Relaxed structures: Pca21 ZrO2(110) on F-43m CdS(110)

2 cells of ZrO2(110) on 3 of CdS(110), with [1-10] along [1-1-2]; the film is strained by −0.2% and −1.8% in the plane and +0.9% along its normal. The learned potential PET-MAD placed the film on the substrate, for up to three pairs of terminations. DFT then relaxed up to 6 Å on each side of the interface, with the rest of the substrate held and the rest of the film rigid, and the same atoms of each slab alone.

The strained slab of Pca21 ZrO2(110) alone (80 O and 40 Zr atoms), relaxed in r2SCAN+rVV10:
120
Lattice="4.1451 5.862 0 -8.2902 5.862 0 0 0 30.24" pbc="T T F"
O -3.44 3.067 6.653
O 0.099 4.151 6.707
O -7.585 5.998 6.653
O -4.046 7.082 6.707
O -1.242 1.656 6.846
O -5.387 4.587 6.846
Zr 0.685 2.316 7.129
Zr -3.46 5.247 7.129
Zr 2.968 5.409 7.082
Zr -1.177 8.34 7.082
O -1.529 6.294 7.188
O -5.674 9.225 7.188
O 1.308 6.117 8.072
O -2.837 9.048 8.072
Zr -2.364 2.281 8.453
Zr -0.367 5.075 8.491
Zr -6.509 5.212 8.453
Zr -4.513 8.006 8.491
O -2.449 4.385 8.781
O -6.594 7.316 8.781
O -0.308 2.964 8.891
O -4.453 5.894 8.891
O -0.347 8.237 8.875
O -4.492 11.168 8.875
O -1.225 6.11 10.291
O 2.025 7.285 10.344
O -5.37 9.041 10.291
O -2.12 10.216 10.344
O 0.899 4.73 10.448
O -3.246 7.661 10.448
Zr 0.93 2.527 10.587
Zr -3.215 5.458 10.587
Zr 2.881 5.349 10.73
Zr -1.264 8.28 10.73
O 0.454 0.654 11.209
O -3.691 3.585 11.209
O -0.771 3.325 11.653
O -4.916 6.256 11.653
Zr -0.227 5.306 12.185
Zr -4.372 8.237 12.185
Zr -2.376 2.284 12.315
Zr -6.521 5.215 12.315
O -0.323 7.406 12.438
O -4.468 10.337 12.438
O 1.8 2.594 12.524
O -2.346 5.525 12.524
O 1.83 6.035 12.556
O -2.315 8.966 12.556
O -3.221 3.281 13.996
O 0.009 4.46 14.028
O -7.366 6.212 13.996
O -4.136 7.391 14.028
O -1.085 1.925 14.112
O -5.231 4.856 14.112
Zr 3.055 5.568 14.236
Zr -1.09 8.499 14.236
Zr 0.922 2.536 14.364
Zr -3.223 5.467 14.364
O 2.608 3.709 14.898
O -1.537 6.641 14.898
O 1.385 6.374 15.34
O -2.76 9.305 15.34
Zr -2.216 2.493 15.872
Zr -6.361 5.424 15.872
Zr -0.22 5.332 16.002
Zr -4.365 8.263 16.002
O -2.312 4.593 16.125
O -6.457 7.524 16.125
O -0.159 3.221 16.242
O 3.955 5.643 16.211
O -4.304 6.152 16.242
O -0.19 8.574 16.211
O -1.98 1.646 17.714
O -6.125 4.577 17.714
O -1.065 6.33 17.683
O -5.21 9.261 17.683
O 1.07 4.973 17.799
O -3.075 7.904 17.799
Zr 1.065 2.755 17.922
Zr -3.08 5.686 17.922
Zr 3.078 5.585 18.051
Zr -1.067 8.516 18.051
O 0.619 0.896 18.585
O -3.526 3.827 18.585
O -0.597 3.563 19.027
O -4.742 6.494 19.027
Zr -0.069 5.575 19.499
Zr -4.214 8.506 19.499
Zr -2.205 2.486 19.646
Zr -6.35 5.417 19.646
O -0.149 7.65 19.791
O -4.294 10.581 19.791
O 1.966 2.801 19.894
O -2.179 5.732 19.894
O 1.982 6.256 19.948
O -2.163 9.187 19.948
O -3.022 3.507 21.346
O -7.167 6.438 21.346
O 0.269 4.708 21.357
O -3.876 7.639 21.357
O -0.938 2.117 21.451
O -5.083 5.048 21.451
Zr 1.075 2.739 21.779
Zr -3.07 5.67 21.779
Zr 3.253 5.794 21.754
Zr -0.892 8.726 21.754
O -1.322 6.803 22.167
O -5.467 9.734 22.167
Zr -2.086 2.788 23.101
Zr -0.099 5.45 23.144
Zr -6.231 5.719 23.101
O 1.702 6.485 23.06
Zr -4.244 8.381 23.144
O -2.444 9.416 23.06
O -2.102 4.826 23.391
O -6.247 7.757 23.391
O 0.13 8.61 23.54
O -4.015 11.541 23.54
O -0.035 3.485 23.589
O -4.181 6.416 23.589

The interface (33 Cd, 80 O, 33 S and 40 Zr atoms), relaxed in r2SCAN+rVV10:
186
Lattice="4.1451 5.862 0 -8.2902 5.862 0 0 0 53.76" pbc="T T F"
S -2.065 1.59 6.693
S -6.21 7.452 6.693
S -2.065 7.452 6.693
Cd 0.007 0.443 7.342
Cd -4.138 6.305 7.342
Cd 0.007 6.305 7.342
Cd -2.067 2.965 8.79
Cd 2.078 2.965 8.79
Cd -2.067 8.827 8.79
S -4.14 4.418 8.959
S 0.005 4.418 8.959
S -4.14 10.28 8.959
S -2.069 1.511 10.931
S -6.214 7.373 10.931
S -2.069 7.373 10.931
Cd 0.003 0.048 11.025
Cd -4.142 5.91 11.025
Cd 0.003 5.91 11.025
Cd -2.072 2.931 13.035
Cd 2.072 2.931 13.035
S -4.145 4.396 13.035
S 0 4.397 13.035
Cd -2.072 8.793 13.035
S -4.145 10.258 13.035
Cd 0 0 15.108
S -2.073 1.466 15.108
Cd -4.145 5.862 15.108
Cd 0 5.862 15.108
S -6.218 7.327 15.108
S -2.073 7.328 15.108
Cd -2.072 2.931 17.18
Cd 2.072 2.931 17.18
S -4.145 4.396 17.18
S 0 4.397 17.18
Cd -2.072 8.793 17.18
S -4.145 10.258 17.18
Cd 0 0 19.253
S -2.073 1.466 19.253
Cd -4.145 5.862 19.253
Cd 0 5.862 19.253
S -6.218 7.327 19.253
S -2.073 7.328 19.253
Cd -2.072 2.931 21.325
Cd 2.072 2.931 21.325
S -4.145 4.396 21.325
S 0 4.397 21.325
Cd -2.072 8.793 21.325
S -4.145 10.258 21.325
Cd -4.227 5.955 23.281
S -2.052 7.221 23.288
S 2.022 7.214 23.311
Cd -8.21 5.974 23.359
Cd -0.013 5.697 23.492
S -6.18 7.532 23.545
S -4.072 4.191 25.147
Cd -2.173 8.876 25.128
Cd -2.075 2.588 25.536
Cd 2.192 3.336 25.645
S -0.207 4.249 25.596
S -3.951 10.554 25.557
Cd -4.487 5.909 26.779
S 1.937 6.493 27.088
S -2.435 7.614 27.307
Cd -0.521 6.121 27.35
S -5.93 7.727 27.692
Cd -7.902 6.183 27.754
O -4.594 4.997 28.845
O -0.548 1.983 29.067
O -0.037 5.65 29.562
Zr -1.904 9.476 29.59
Zr 1.917 6.706 29.729
Zr 0.292 3.603 29.819
O -7.114 5.387 29.808
Zr -3.875 6.734 29.754
O -3.161 2.594 29.879
O 2.152 4.416 29.927
O -3.894 8.799 29.92
O -1.926 7.314 30.036
O -1.071 4.046 31.313
O -5.21 7.038 31.27
O -5.271 3.73 31.386
O -3.201 5.492 31.424
O 3.094 6.58 31.383
O 0.991 2.542 31.468
Zr -1.122 6.196 31.51
Zr -5.226 9.218 31.474
Zr -7.254 6.265 31.636
Zr -3.138 3.397 31.698
O 0.573 7.159 32.07
O -3.693 10.247 32.309
O 1.686 4.61 32.679
O -2.388 7.531 32.697
Zr 0.035 3.42 33.228
Zr -4.114 6.386 33.214
Zr 2.197 6.444 33.337
Zr -2.004 9.395 33.357
O -1.998 2.789 33.451
O -0.898 5.336 33.535
O -6.105 5.756 33.451
O -4.998 8.281 33.531
O 0.052 1.246 33.581
O -4.119 4.152 33.567
O 0.913 3.474 35.04
O -3.232 6.405 35.04
O 0.947 6.913 35.008
O -3.198 9.844 35.008
O 2.938 5.352 35.124
O -1.207 8.283 35.124
Zr -3.262 3.165 35.248
Zr -7.407 6.096 35.248
Zr -1.115 6.186 35.377
Zr -5.26 9.117 35.377
O -1.659 4.206 35.91
O -5.804 7.136 35.91
O -0.433 1.54 36.352
O -4.579 4.471 36.352
Zr 2.025 6.228 36.884
Zr -2.12 9.159 36.884
Zr 0.013 3.4 37.014
Zr -4.132 6.331 37.014
O 0.013 5.619 37.137
O -4.132 8.55 37.137
O -3.032 2.291 37.223
O -7.177 5.222 37.223
O 2.024 4.046 37.255
O -2.121 6.977 37.255
O -1.209 3.864 38.695
O 2.902 6.288 38.727
O -5.354 6.795 38.695
O -1.243 9.219 38.727
O 0.782 2.303 38.811
O -3.363 5.234 38.811
Zr -1.273 5.978 38.934
Zr -5.418 8.909 38.934
Zr -3.27 3.137 39.063
Zr -7.415 6.068 39.063
O 0.331 7.019 39.597
O -3.815 9.95 39.597
O 1.556 4.353 40.039
O -2.589 7.284 40.039
Zr -0.13 3.179 40.571
Zr -4.275 6.11 40.571
Zr 2.003 6.213 40.701
Zr -2.142 9.144 40.701
O -2.142 2.57 40.824
O -6.287 5.501 40.824
O -0.132 0.997 40.941
O -4.277 3.928 40.941
O -1.043 5.104 40.91
O -5.188 8.035 40.91
O 0.743 3.244 42.419
O -3.402 6.175 42.419
O 0.777 6.68 42.374
O -3.368 9.611 42.374
O 2.776 5.113 42.481
O -1.369 8.044 42.481
Zr -3.431 2.945 42.583
Zr -7.576 5.876 42.583
Zr -1.322 5.93 42.724
Zr -5.467 8.861 42.724
O -1.867 3.972 43.33
O -6.012 6.903 43.33
O -0.622 1.344 43.673
O -4.767 4.275 43.673
Zr 1.871 5.998 44.227
Zr -2.274 8.929 44.227
Zr -0.185 3.116 44.546
O -0.152 5.345 44.51
Zr -4.33 6.047 44.546
O -4.297 8.276 44.51
O 1.867 3.846 44.642
O -2.278 6.777 44.642
O 0.839 7.905 44.561
O -3.306 10.836 44.561
O 2.725 6.222 46.004
O -1.42 9.153 46.004
Zr -1.424 5.655 46.127
Zr -5.569 8.586 46.127
O 0.725 2.131 46.203
O -1.416 3.61 46.173
O -3.421 5.062 46.203
O -5.561 6.541 46.173
Zr -3.653 2.875 46.279
Zr -7.798 5.806 46.279
O -0.225 6.955 47.075
O -4.37 9.886 47.075

The strained slab of Pca21 ZrO2(110) alone (80 O and 40 Zr atoms), relaxed in r2SCAN+rVV10:
120
Lattice="4.1451 5.862 0 -8.2902 5.862 0 0 0 32" pbc="T T F"
O -0.568 2.085 6.898
O -4.713 5.016 6.898
Zr 2.16 6.673 7.687
Zr -1.985 9.604 7.687
Zr 0.267 3.656 7.838
O 2.203 4.329 7.809
O 0.163 5.732 7.774
Zr -3.877 6.587 7.838
O -1.942 7.26 7.81
O -3.982 8.663 7.774
O -3.038 2.464 7.984
O -7.183 5.395 7.984
O -1.066 4.081 9.331
O -5.211 7.012 9.331
Zr -1.064 6.264 9.433
O 3.05 6.632 9.415
Zr -5.21 9.195 9.433
O -1.095 9.563 9.415
O 0.989 2.554 9.455
O -3.156 5.485 9.455
Zr -3.099 3.361 9.746
Zr -7.244 6.292 9.746
O 0.453 7.268 10.315
O -3.692 10.199 10.315
O 1.7 4.634 10.636
O -2.445 7.565 10.636
Zr 0.047 3.459 11.247
Zr -4.098 6.39 11.247
Zr 2.157 6.449 11.388
Zr -1.989 9.38 11.388
O -1.96 2.803 11.495
O -6.105 5.734 11.495
O 0.041 1.237 11.602
O -4.104 4.168 11.602
O -0.885 5.343 11.558
O -5.03 8.274 11.558
O 0.95 6.913 13.034
O -3.195 9.844 13.034
O 0.916 3.474 13.066
O -3.229 6.405 13.066
O 2.941 5.352 13.15
O -1.204 8.283 13.15
Zr -3.26 3.165 13.274
Zr -7.405 6.096 13.274
Zr -1.112 6.186 13.403
Zr -5.257 9.117 13.403
O -1.656 4.206 13.937
O -5.801 7.137 13.937
O -0.431 1.54 14.378
O -4.576 4.471 14.378
Zr 2.028 6.228 14.91
Zr -2.117 9.159 14.91
Zr 0.016 3.4 15.04
Zr -4.129 6.331 15.04
O -3.029 2.291 15.249
O -7.174 5.222 15.249
O 0.016 5.619 15.164
O -4.129 8.55 15.164
O 2.027 4.046 15.281
O -2.118 6.977 15.281
O -1.206 3.864 16.721
O -5.351 6.795 16.721
O 0.785 2.303 16.837
O -3.36 5.234 16.837
O 2.905 6.288 16.753
O -1.24 9.219 16.753
Zr -1.27 5.978 16.961
Zr -5.415 8.909 16.961
Zr -3.267 3.137 17.089
Zr -7.413 6.068 17.089
O 0.333 7.019 17.623
O -3.812 9.95 17.623
O 1.559 4.353 18.065
O -2.586 7.284 18.065
Zr -0.128 3.179 18.597
Zr -4.273 6.111 18.597
Zr 2.006 6.213 18.727
Zr -2.139 9.144 18.727
O -2.139 2.57 18.85
O -1.04 5.104 18.936
O -6.284 5.501 18.85
O -5.185 8.035 18.936
O -0.129 0.998 18.968
O -4.274 3.929 18.968
O 0.746 3.244 20.445
O -3.399 6.175 20.445
O 0.78 6.68 20.4
O -3.365 9.611 20.4
O 2.779 5.113 20.507
O -1.367 8.044 20.507
Zr -3.428 2.946 20.61
Zr -7.573 5.877 20.61
Zr -1.319 5.93 20.75
Zr -5.465 8.861 20.75
O -1.864 3.972 21.356
O -6.009 6.903 21.356
O -0.619 1.344 21.7
O -4.764 4.275 21.7
Zr 1.874 5.998 22.253
Zr -2.271 8.929 22.253
O -0.149 5.345 22.536
O -4.294 8.276 22.536
Zr -0.182 3.116 22.572
Zr -4.327 6.047 22.572
O 0.842 7.905 22.587
O -3.303 10.836 22.587
O 1.87 3.846 22.668
O -2.275 6.777 22.668
O 2.728 6.222 24.03
O -1.417 9.153 24.03
O 0.727 2.131 24.229
O -1.413 3.61 24.199
O -3.418 5.062 24.229
Zr -1.421 5.655 24.153
O -5.558 6.541 24.199
Zr -5.566 8.586 24.153
Zr -3.65 2.875 24.305
Zr -7.795 5.806 24.305
O -0.222 6.955 25.101
O -4.367 9.886 25.101
